Relaxed surfaces of PbHf7Zr8O32 (I-42m)

Miller indices refer to the conventional cell with roughly a = 10.2 Å, c = 10.5 Å. A slab's termination, or an adsorbate's site, needn't be the most stable one. Unless it was free, the lattice is the bulk crystal's, which may come from another functional.

A (001) slab (14 Hf, 64 O, 2 Pb and 16 Zr atoms), relaxed in r2SCAN with the first 32 atoms held:
96
Lattice="10.1805 0 0 0 10.1805 0 0 0 24.9536" pbc="T T F"
Hf 2.552 2.552 11.129
Hf 7.629 7.629 11.129
Pb 0 0 11.156
Hf 5.09 0 11.156
Hf 7.629 2.552 11.183
Hf 0 5.09 11.156
Hf 5.09 5.09 11.156
Hf 2.552 7.629 11.183
O 1.282 1.282 12.211
O 6.324 1.289 12.171
O 3.819 3.819 12.155
O 8.891 3.857 12.171
O 1.289 6.324 12.171
O 6.362 6.362 12.155
O 3.857 8.891 12.171
O 8.898 8.898 12.211
O 3.794 1.264 12.743
O 1.264 3.794 12.743
O 6.36 3.821 12.749
O 3.821 6.36 12.749
O 8.916 6.386 12.743
O 6.386 8.916 12.743
O 8.816 1.364 12.789
O 1.364 8.816 12.789
Zr 7.623 0.011 13.803
Zr 5.079 2.533 13.753
Zr 10.169 2.557 13.803
Zr 2.533 5.079 13.753
Zr 7.647 5.101 13.753
Zr 0.011 7.623 13.803
Zr 5.101 7.647 13.753
Zr 2.557 10.169 13.803
O 3.854 1.265 7.559
O 8.904 1.277 7.56
O 6.364 3.816 7.579
O 1.265 3.854 7.559
O 8.916 6.327 7.559
O 3.816 6.364 7.579
O 1.277 8.904 7.56
O 6.327 8.916 7.559
Zr 2.561 0.004 8.484
Zr 5.098 2.544 8.52
Zr 0.004 2.561 8.484
Zr 2.544 5.098 8.52
Zr 7.637 5.083 8.52
Zr 5.083 7.637 8.52
Zr 10.177 7.619 8.484
Zr 7.619 10.177 8.484
O 1.341 1.341 9.38
O 8.839 8.839 9.38
O 6.375 1.273 9.454
O 3.809 3.809 9.452
O 8.907 3.806 9.454
O 1.273 6.375 9.454
O 6.372 6.372 9.452
O 3.806 8.907 9.454
O 3.832 1.274 10.189
O 8.89 1.291 10.154
O 1.274 3.832 10.189
O 6.362 3.819 10.199
O 8.906 6.349 10.189
O 3.819 6.362 10.199
O 1.291 8.89 10.154
O 6.349 8.906 10.189
O 6.418 1.376 14.749
O 3.597 3.597 14.69
O 8.804 3.763 14.749
O 1.376 6.418 14.749
O 6.583 6.583 14.69
O 3.763 8.804 14.749
O 1.293 1.293 14.759
O 8.887 8.887 14.759
O 3.805 1.151 15.508
O 8.917 1.263 15.537
O 1.151 3.805 15.508
O 6.285 3.895 15.48
O 3.895 6.285 15.48
O 9.03 6.376 15.508
O 1.263 8.917 15.537
O 6.376 9.03 15.508
Hf 2.489 2.489 16.313
Hf 7.691 7.691 16.313
Hf 7.602 2.578 16.366
Hf 2.578 7.602 16.366
Hf 0 0 16.456
Hf 5.09 0 16.504
Hf 0 5.09 16.504
Pb 5.09 5.09 16.758
O 1.266 1.266 17.355
O 6.334 1.338 17.357
O 3.695 3.695 17.431
O 8.843 3.847 17.357
O 1.338 6.334 17.357
O 6.485 6.485 17.431
O 3.847 8.843 17.357
O 8.915 8.915 17.355

A (100) slab (21 Hf, 96 O, 3 Pb and 24 Zr atoms), relaxed in r2SCAN:
144
Lattice="10.1805 0 0 0 10.4855 0 0 0 32.7966" pbc="T T F"
O 1.467 1.47 7.864
O 8.687 1.477 7.871
O 1.494 9.008 7.871
O 8.714 9.016 7.864
Hf 2.323 0.021 9.01
Zr 10.172 2.355 8.969
Zr 0.008 8.131 8.969
Hf 7.857 10.465 9.01
O 6.515 1.376 9.99
O 8.825 3.695 9.996
O 1.356 6.79 9.996
O 3.666 9.11 9.99
O 3.746 1.221 10.078
O 1.236 3.875 10.077
O 8.945 6.611 10.077
O 6.434 9.264 10.078
O 9.039 1.089 10.255
O 1.219 1.311 10.306
O 8.961 9.174 10.306
O 1.141 9.396 10.255
Hf 5.09 0 11.042
Hf 0 5.243 11.013
Pb 5.09 5.243 11.042
Zr 7.721 2.527 11.289
Zr 2.46 7.959 11.289
Zr 2.451 2.491 11.484
Zr 7.729 7.994 11.484
Hf 0 0 11.638
O 6.416 3.699 12.409
O 3.761 4.103 12.402
O 6.419 6.383 12.402
O 3.765 6.786 12.409
O 6.319 1.043 12.518
O 8.992 4.277 12.518
O 1.188 6.209 12.518
O 3.861 9.443 12.518
O 8.928 1.583 12.65
O 1.253 8.902 12.65
O 3.786 1.538 12.72
O 1.337 3.619 12.731
O 8.844 6.867 12.731
O 6.394 8.947 12.72
O 1.326 1.048 12.753
O 8.854 9.438 12.753
Zr 5.138 2.699 13.744
Hf 2.483 5.208 13.747
Hf 7.697 5.278 13.747
Zr 5.042 7.787 13.744
Hf 7.476 0.046 13.891
Hf 2.705 10.439 13.891
Zr 0.006 2.665 13.958
Zr 10.175 7.821 13.958
O 6.355 1.623 15.026
O 6.349 4.266 15.046
O 3.832 6.219 15.046
O 3.825 8.862 15.026
O 8.862 1.04 15.097
O 3.841 3.637 15.09
O 8.86 3.688 15.097
O 1.32 6.797 15.097
O 6.339 6.849 15.09
O 1.319 9.445 15.097
O 3.786 1.008 15.245
O 1.275 1.677 15.198
O 1.277 4.247 15.155
O 8.904 6.239 15.155
O 8.905 8.809 15.198
O 6.395 9.478 15.245
Pb 0 0 16.398
Hf 5.09 0 16.398
Zr 2.588 2.647 16.408
Zr 7.593 2.647 16.389
Hf 0 5.243 16.398
Hf 5.09 5.243 16.398
Zr 2.588 7.838 16.389
Zr 7.593 7.838 16.408
O 6.395 1.008 17.551
O 8.905 1.677 17.598
O 8.904 4.247 17.642
O 1.277 6.239 17.642
O 1.275 8.809 17.598
O 3.786 9.478 17.551
O 1.319 1.04 17.7
O 6.339 3.637 17.707
O 1.32 3.688 17.699
O 3.841 6.849 17.707
O 8.86 6.797 17.699
O 8.862 9.445 17.7
O 3.825 1.623 17.77
O 3.832 4.266 17.75
O 6.349 6.219 17.75
O 6.355 8.862 17.77
Zr 10.175 2.665 18.838
Zr 0.006 7.821 18.838
Hf 2.705 0.046 18.905
Hf 7.476 10.439 18.905
Hf 7.697 5.208 19.049
Hf 2.483 5.278 19.049
Zr 5.042 2.699 19.053
Zr 5.138 7.787 19.053
O 8.854 1.048 20.044
O 1.326 9.438 20.044
O 6.394 1.538 20.076
O 1.253 1.583 20.147
O 8.844 3.619 20.066
O 1.337 6.867 20.066
O 3.786 8.947 20.076
O 8.928 8.902 20.147
O 3.861 1.043 20.279
O 1.188 4.277 20.278
O 8.992 6.209 20.278
O 6.319 9.443 20.279
O 3.765 3.699 20.387
O 6.419 4.103 20.395
O 3.761 6.383 20.395
O 6.416 6.786 20.387
Hf 0 0 21.158
Zr 7.729 2.491 21.313
Zr 2.451 7.994 21.313
Zr 2.46 2.527 21.507
Zr 7.721 7.959 21.507
Hf 5.09 0 21.754
Hf 0 5.243 21.784
Pb 5.09 5.243 21.754
O 1.141 1.089 22.542
O 8.961 1.311 22.49
O 1.219 9.174 22.49
O 9.039 9.396 22.542
O 6.434 1.221 22.719
O 8.945 3.875 22.72
O 1.236 6.611 22.72
O 3.746 9.264 22.719
O 3.666 1.376 22.807
O 1.356 3.695 22.801
O 8.825 6.79 22.801
O 6.515 9.11 22.807
Hf 7.857 0.021 23.786
Zr 0.008 2.355 23.828
Zr 10.172 8.131 23.828
Hf 2.323 10.465 23.786
O 1.494 1.477 24.925
O 8.714 1.47 24.932
O 1.467 9.016 24.932
O 8.687 9.008 24.925

A (111) slab (28 Hf, 128 O, 4 Pb and 32 Zr atoms), relaxed in r2SCAN with the first 81 atoms held:
192
Lattice="14.3974 0 0 7.1987 12.7188 0 0 0 25.7486" pbc="T T F"
O 14.397 8.735 10.514
O 5.383 6.041 10.783
O 9.014 6.041 10.783
O 12.582 5.996 10.848
O 16.213 5.996 10.848
O 9.012 12.345 10.793
O 19.783 12.345 10.793
O 12.599 12.391 10.824
O 16.196 12.391 10.824
Hf 3.609 0.518 11.405
Hf 7.199 0.496 11.39
Hf 10.789 0.518 11.405
Pb 14.397 0.496 11.39
Zr 5.398 3.664 11.362
Zr 8.999 3.664 11.362
Zr 12.581 3.696 11.403
Zr 16.214 3.696 11.403
Hf 7.199 6.838 11.366
Hf 14.397 6.827 11.382
Hf 10.798 6.855 11.39
Hf 17.997 6.855 11.39
Zr 8.999 10.005 11.389
Zr 19.796 10.005 11.389
Zr 12.581 10.055 11.404
Zr 16.214 10.055 11.404
O 7.199 4.563 11.842
O 3.622 4.522 11.984
O 10.775 4.522 11.984
O 14.397 4.521 11.975
O 10.775 10.894 11.967
O 14.397 10.885 11.968
O 18.02 10.894 11.967
O 7.199 10.776 12.056
O 1.929 1.842 12.314
O 5.403 1.809 12.291
O 8.994 1.809 12.291
O 12.468 1.842 12.314
O 5.41 8.15 12.306
O 8.988 8.15 12.306
O 12.608 8.176 12.269
O 16.186 8.176 12.269
O 7.199 0.301 13.438
O 10.838 6.682 13.435
O 14.397 6.659 13.44
O 17.957 6.682 13.435
O 3.639 0.305 13.461
O 10.759 0.305 13.461
O 14.397 0.339 13.481
O 7.199 6.713 13.459
O 12.582 10.363 13.75
O 16.213 10.363 13.75
O 5.385 3.948 13.76
O 9.012 3.948 13.76
O 12.599 3.994 13.792
O 16.196 3.994 13.792
O 9.014 10.318 13.815
O 19.781 10.318 13.815
Zr 12.597 7.986 14.329
Zr 16.198 7.986 14.329
Hf 7.199 11.149 14.35
Hf 14.397 11.16 14.334
Zr 5.398 1.608 14.356
Zr 8.999 1.608 14.356
Zr 1.816 1.658 14.372
Zr 12.581 1.658 14.372
Hf 3.59 4.84 14.372
Pb 7.199 4.818 14.357
Hf 10.808 4.84 14.372
Hf 14.397 4.818 14.357
Zr 5.383 8.018 14.371
Zr 9.015 8.018 14.371
Hf 10.798 11.177 14.357
Hf 17.997 11.177 14.357
O 14.397 8.886 14.81
O 3.622 2.497 14.934
O 10.775 2.497 14.934
O 14.397 2.488 14.936
O 7.199 8.843 14.943
O 7.199 2.38 15.023
O 10.821 8.845 14.952
O 17.974 8.845 14.952
O 10.662 10.861 7.541
O 18.132 10.861 7.541
O 14.397 4.423 7.577
O 3.567 4.481 7.594
O 7.199 4.504 7.565
O 10.83 4.481 7.594
O 7.199 10.797 7.578
O 14.397 10.948 7.616
O 1.831 1.703 7.796
O 5.402 1.679 7.844
O 8.995 1.679 7.844
O 12.567 1.703 7.796
O 5.408 8.027 7.84
O 8.99 8.027 7.84
O 12.506 7.985 7.828
O 16.289 7.985 7.828
Pb 14.397 8.928 8.329
Hf 3.595 2.619 8.422
Hf 10.802 2.619 8.422
Hf 14.397 2.574 8.405
Hf 7.199 2.668 8.428
Hf 7.199 8.963 8.429
Zr 5.396 5.732 8.526
Zr 9.002 5.732 8.526
Zr 12.577 5.656 8.522
Zr 16.218 5.656 8.522
Hf 10.743 9.036 8.45
Hf 18.052 9.036 8.45
Zr 9.01 12.042 8.464
Zr 19.785 12.042 8.464
Zr 12.594 12.125 8.572
Zr 16.201 12.125 8.572
O 14.397 0.241 8.939
O 3.585 0.199 9.12
O 7.199 0.217 9.132
O 10.813 0.199 9.12
O 10.807 6.541 9.107
O 14.397 6.472 9.123
O 17.987 6.541 9.107
O 7.199 6.553 9.111
O 5.424 3.854 9.329
O 8.973 3.854 9.329
O 12.592 3.813 9.372
O 16.203 3.813 9.372
O 8.991 10.193 9.357
O 19.804 10.193 9.357
O 12.435 10.26 9.364
O 16.36 10.26 9.364
O 3.649 2.383 10.468
O 7.199 2.369 10.483
O 10.749 2.383 10.468
O 14.397 2.414 10.499
O 7.199 8.721 10.477
O 10.75 8.722 10.502
O 18.044 8.722 10.502
O 8.994 12.462 15.244
O 19.801 12.462 15.244
O 5.282 6.134 15.277
O 9.115 6.134 15.277
O 12.59 6.111 15.272
O 16.205 6.111 15.272
O 12.584 12.461 15.254
O 16.21 12.461 15.254
O 3.582 4.624 16.395
O 7.199 4.649 16.428
O 10.815 4.624 16.395
O 14.397 4.622 16.381
O 7.199 10.986 16.385
O 10.805 11.003 16.388
O 17.989 11.003 16.388
O 14.397 11.104 16.394
O 1.798 1.942 16.603
O 12.599 1.942 16.603
O 5.398 8.322 16.624
O 8.999 8.322 16.624
O 5.373 1.897 16.68
O 9.024 1.897 16.68
O 12.62 8.279 16.704
O 16.175 8.279 16.704
Hf 7.199 2.726 17.209
Hf 3.571 2.78 17.211
Hf 10.827 2.78 17.211
Hf 14.397 2.764 17.188
Hf 7.199 9.119 17.194
Hf 10.782 9.143 17.196
Hf 18.012 9.143 17.196
Zr 12.605 5.845 17.346
Zr 16.19 5.845 17.346
Zr 5.385 5.853 17.338
Zr 9.012 5.853 17.338
Zr 8.995 12.207 17.316
Zr 19.8 12.207 17.316
Zr 12.59 12.307 17.304
Zr 16.205 12.307 17.304
Pb 14.397 9.239 17.482
O 3.563 0.479 17.919
O 7.199 0.541 17.937
O 10.835 0.479 17.919
O 14.397 0.477 17.895
O 10.792 6.83 17.92
O 18.003 6.83 17.92
O 7.199 6.855 17.898
O 14.397 6.647 18.042
O 5.401 3.982 18.149
O 8.996 3.982 18.149
O 12.583 3.938 18.156
O 16.212 3.938 18.156
O 9.016 10.338 18.152
O 19.779 10.338 18.152
O 12.539 10.42 18.226
O 16.256 10.42 18.226

A (112) slab (21 Hf, 96 O, 3 Pb and 24 Zr atoms), relaxed in r2SCAN with the first 48 atoms held:
144
Lattice="8.9055 0 0 0 14.3974 0 0 0 26.6649" pbc="T T F"
Zr 2.672 5.398 11.738
Zr 2.672 8.999 11.738
Zr 2.63 1.816 11.769
Zr 2.63 12.581 11.769
O 0.234 1.799 12.001
O 4.69 1.789 11.958
O 0.267 5.385 11.956
O 4.727 5.41 11.985
O 0.267 9.012 11.956
O 4.727 8.988 11.985
O 0.234 12.599 12.001
O 4.69 12.608 11.958
O 2.035 0 12.578
O 6.51 0 12.557
O 2.026 3.622 12.579
O 6.487 3.56 12.56
O 2.167 7.199 12.624
O 6.465 7.199 12.593
O 2.026 10.775 12.579
O 6.487 10.838 12.56
Hf 8.552 0 12.808
Hf 8.536 3.59 12.83
Pb 8.552 7.199 12.808
Hf 8.536 10.808 12.83
Zr 5.555 1.8 13.838
Zr 5.555 12.597 13.838
Zr 5.538 5.383 13.887
Zr 5.538 9.015 13.887
O 3.121 1.816 14.083
O 7.614 1.796 14.095
O 7.59 5.27 14.128
O 3.185 5.383 14.13
O 3.185 9.014 14.13
O 7.59 9.128 14.128
O 3.121 12.582 14.083
O 7.614 12.602 14.095
O 4.867 0 14.59
O 0.512 0 14.674
O 0.516 3.56 14.697
O 4.953 3.577 14.71
O 0.491 7.199 14.728
O 4.951 7.199 14.701
O 0.516 10.838 14.697
O 4.953 10.821 14.71
Hf 2.564 0 14.899
Hf 2.556 3.599 14.927
Hf 2.579 7.199 14.911
Hf 2.556 10.798 14.927
O 5.326 3.604 6.715
O 5.252 7.199 6.67
O 5.326 10.794 6.715
O 5.121 0 6.937
Zr 5.561 5.417 7.439
Zr 5.561 8.981 7.439
Zr 5.655 1.835 7.495
Zr 5.655 12.563 7.495
O 7.52 5.44 7.59
O 7.52 8.957 7.59
O 7.596 1.756 7.665
O 7.596 12.641 7.665
O 3.413 1.973 7.852
O 3.394 5.431 7.909
O 3.394 8.967 7.909
O 3.413 12.424 7.852
O 0.606 3.661 8.333
O 0.606 10.736 8.333
Pb 2.752 0 8.425
O 0.64 7.199 8.362
O 0.704 0 8.481
Hf 2.524 3.673 8.714
Hf 2.57 7.199 8.661
Hf 2.524 10.725 8.714
Zr 8.548 5.417 9.216
Zr 8.548 8.981 9.216
Zr 8.627 1.841 9.325
Zr 8.627 12.556 9.325
O 5.736 1.825 9.607
O 5.754 5.4 9.587
O 5.754 8.998 9.587
O 5.736 12.572 9.607
O 1.73 2.035 9.935
O 1.739 5.419 9.881
O 1.739 8.978 9.881
O 1.73 12.362 9.935
O 7.715 0 10.248
O 7.677 7.199 10.2
O 7.736 3.609 10.273
O 7.736 10.789 10.273
O 3.577 0 10.389
O 3.623 3.678 10.445
O 3.611 7.199 10.402
O 3.623 10.719 10.445
Hf 5.646 0 10.736
Hf 5.653 3.617 10.738
Hf 5.652 7.199 10.733
Hf 5.653 10.781 10.738
Zr 8.468 1.797 15.933
Zr 8.452 5.388 15.944
Zr 8.452 9.01 15.944
Zr 8.468 12.6 15.933
O 1.607 5.428 16.218
O 1.607 8.969 16.218
O 1.626 1.77 16.259
O 1.626 12.627 16.259
O 6.373 1.844 16.435
O 6.35 5.409 16.433
O 6.35 8.988 16.433
O 6.373 12.554 16.435
O 3.497 0 16.78
O 3.428 3.629 16.78
O 3.471 7.199 16.782
O 3.428 10.768 16.78
O 8.43 0 17.094
O 8.417 3.61 17.094
O 8.36 7.199 17.092
O 8.417 10.788 17.094
Hf 5.474 3.631 17.441
Hf 5.522 7.199 17.411
Hf 5.474 10.767 17.441
Pb 5.48 0 17.522
Zr 2.618 5.429 18.004
Zr 2.618 8.969 18.004
Zr 2.57 1.867 18.075
Zr 2.57 12.531 18.075
O 4.552 5.405 18.308
O 4.552 8.992 18.308
O 4.485 1.937 18.394
O 4.485 12.46 18.394
O 1.852 0 18.75
O 1.785 3.677 18.773
O 1.766 7.199 18.752
O 1.785 10.72 18.773
O 6.579 3.601 19.023
O 6.55 7.199 19.033
O 6.579 10.797 19.023
O 6.656 0 19.161
Hf 8.617 0 19.159
Hf 8.518 3.621 19.185
Hf 8.497 7.199 19.193
Hf 8.518 10.776 19.185
O 0.06 1.816 19.825
O 0.06 12.582 19.825
O 8.801 5.41 19.925
O 8.801 8.987 19.925

A (110) slab (28 Hf, 128 O, 4 Pb and 32 Zr atoms), relaxed in r2SCAN with the first 72 atoms held:
192
Lattice="8.9055 0 0 -3.4404 16.9518 0 0 0 29.3974" pbc="T T F"
O 3.694 7.156 12.77
O -2.479 15.632 12.77
O 3.825 0.823 12.91
O 8.285 0.852 12.885
Zr 5.879 1.07 12.898
O 2.344 2.963 12.883
O 6.757 2.951 12.903
Zr -0.09 3.208 12.898
O 5.231 5.045 12.9
O 0.775 5.088 12.91
Zr 2.835 5.277 12.883
O -0.806 7.154 12.883
Zr 5.746 7.397 12.883
O 2.112 9.328 12.885
O 6.558 9.299 12.91
Zr -0.293 9.546 12.898
O 0.584 11.426 12.903
O 5.077 11.439 12.883
Zr 2.643 11.684 12.898
O -0.942 13.521 12.9
O 3.508 13.564 12.91
Zr 5.568 13.753 12.883
O 1.926 15.63 12.883
Zr -0.427 15.872 12.883
Pb 0 0 14.699
O 2.087 0.215 14.699
O 6.385 0.184 14.699
Hf 2.901 2.147 14.699
O 4.953 2.372 14.699
O 0.598 2.456 14.699
Hf 5.819 4.238 14.699
O 3.43 4.468 14.699
O 7.861 4.489 14.699
Hf -0.201 6.373 14.699
O 1.888 6.556 14.699
O 6.333 6.582 14.699
Pb 2.733 8.476 14.699
O 0.212 8.66 14.699
O 4.819 8.691 14.699
Hf 5.634 10.622 14.699
O -1.22 10.848 14.699
O 3.331 10.932 14.699
Hf -0.354 12.714 14.699
O 6.163 12.944 14.699
O 1.688 12.965 14.699
Hf 2.532 14.849 14.699
O 4.62 15.032 14.699
O 0.16 15.058 14.699
O 3.825 0.823 16.488
O 8.285 0.852 16.512
Zr 5.879 1.07 16.499
O 2.344 2.963 16.514
O 6.757 2.951 16.494
Zr -0.09 3.208 16.499
O 5.231 5.045 16.497
O 0.775 5.088 16.488
Zr 2.835 5.277 16.515
O -0.806 7.154 16.514
Zr 5.746 7.397 16.515
O 2.112 9.328 16.512
O 6.558 9.299 16.488
Zr -0.293 9.546 16.499
O 0.584 11.426 16.494
O 5.077 11.439 16.514
Zr 2.643 11.684 16.499
O -0.942 13.521 16.497
O 3.508 13.564 16.488
Zr 5.568 13.753 16.515
O 1.926 15.63 16.514
Zr -0.427 15.872 16.515
O 3.694 7.156 16.628
O -2.479 15.632 16.628
O 0.931 8.758 7.209
O -1.102 10.546 7.314
O 3.602 10.495 7.343
Hf 2.857 8.469 7.466
O 1.745 12.548 7.451
O 4.391 14.729 7.542
O 6.277 12.609 7.577
O 0.349 14.847 7.589
O 5.072 8.414 7.659
Pb -0.409 12.595 7.661
Hf 5.732 10.481 7.795
O 2.825 6.548 7.858
Hf 2.52 14.424 7.878
Zr -0.09 9.299 8.839
Zr 2.721 11.356 9.064
Zr 5.544 13.931 9.104
O 3.897 0.861 9.229
O -1.003 7.336 9.17
O 2.109 3.164 9.255
O 6.579 3.202 9.277
O 0.52 5.17 9.326
Zr 2.597 5.211 9.332
Zr 5.866 7.494 9.337
O 2.396 9.107 9.263
O 4.873 11.329 9.349
O -2.405 15.726 9.268
O 2.152 15.811 9.257
Zr -0.353 15.898 9.286
O 8.104 1.115 9.351
O 4.908 5.625 9.397
O 6.697 9.566 9.359
O 0.626 11.185 9.418
O 3.3 13.374 9.412
O -0.998 13.537 9.454
Zr 5.912 1.221 9.568
Zr -0.237 3.268 9.572
Hf 0.009 0.024 10.931
Hf 5.695 4.419 10.922
Hf -0.227 6.468 10.927
O 1.989 6.584 10.865
O 4.787 8.589 10.853
O 4.583 15.117 10.923
O 2.051 0.305 11.02
Hf 2.853 2.183 10.952
O 0.389 8.643 11.012
O 5.99 12.891 11.033
O 0.275 15.158 11.038
O 0.557 2.36 11.143
O 4.968 2.372 11.065
O 3.462 4.411 11.086
O 7.85 4.448 11.121
O 6.472 6.549 11.132
O 3.147 10.731 11.109
Hf 5.69 10.682 11.12
Hf 2.553 14.815 11.145
O 6.496 0.221 11.166
Hf 2.722 8.507 11.196
Hf -0.317 12.636 11.178
O 1.652 12.997 11.302
O -1.256 10.886 11.379
O -1.256 10.886 18.018
O 1.652 12.997 18.095
O 6.496 0.221 18.231
Hf 2.722 8.507 18.201
Hf -0.317 12.636 18.219
O 0.557 2.36 18.254
O 4.968 2.372 18.333
O 3.462 4.411 18.311
O 7.85 4.448 18.276
O 6.472 6.549 18.265
O 3.147 10.731 18.288
Hf 5.69 10.682 18.278
Hf 2.553 14.815 18.253
O 2.051 0.305 18.377
Hf 2.853 2.183 18.445
O 0.389 8.643 18.386
O 5.99 12.891 18.364
O 0.275 15.158 18.36
Hf 0.009 0.024 18.467
Hf 5.695 4.419 18.475
Hf -0.227 6.468 18.471
O 1.989 6.584 18.533
O 4.787 8.589 18.545
O 4.583 15.117 18.474
Zr 5.912 1.221 19.829
Zr -0.237 3.268 19.825
O -0.998 13.537 19.944
O 8.104 1.115 20.047
O 4.908 5.625 20
O 6.697 9.566 20.039
O 0.626 11.185 19.98
O 4.873 11.329 20.048
O 3.3 13.374 19.985
O 2.109 3.164 20.142
O 6.579 3.202 20.12
O 0.52 5.17 20.071
Zr 2.597 5.211 20.066
Zr 5.866 7.494 20.06
O 2.396 9.107 20.134
O -2.405 15.726 20.13
O 2.152 15.811 20.141
Zr -0.353 15.898 20.111
O 3.897 0.861 20.169
O -1.003 7.336 20.227
Zr 2.721 11.356 20.333
Zr 5.544 13.931 20.293
Zr -0.09 9.299 20.558
O 2.825 6.548 21.539
Hf 2.52 14.424 21.519
Hf 5.732 10.481 21.602
O 5.072 8.414 21.738
Pb -0.409 12.595 21.736
O 6.277 12.609 21.821
O 0.349 14.847 21.809
Hf 2.857 8.469 21.931
O 1.745 12.548 21.947
O 4.391 14.729 21.855
O -1.102 10.546 22.083
O 3.602 10.495 22.055
O 0.931 8.758 22.188
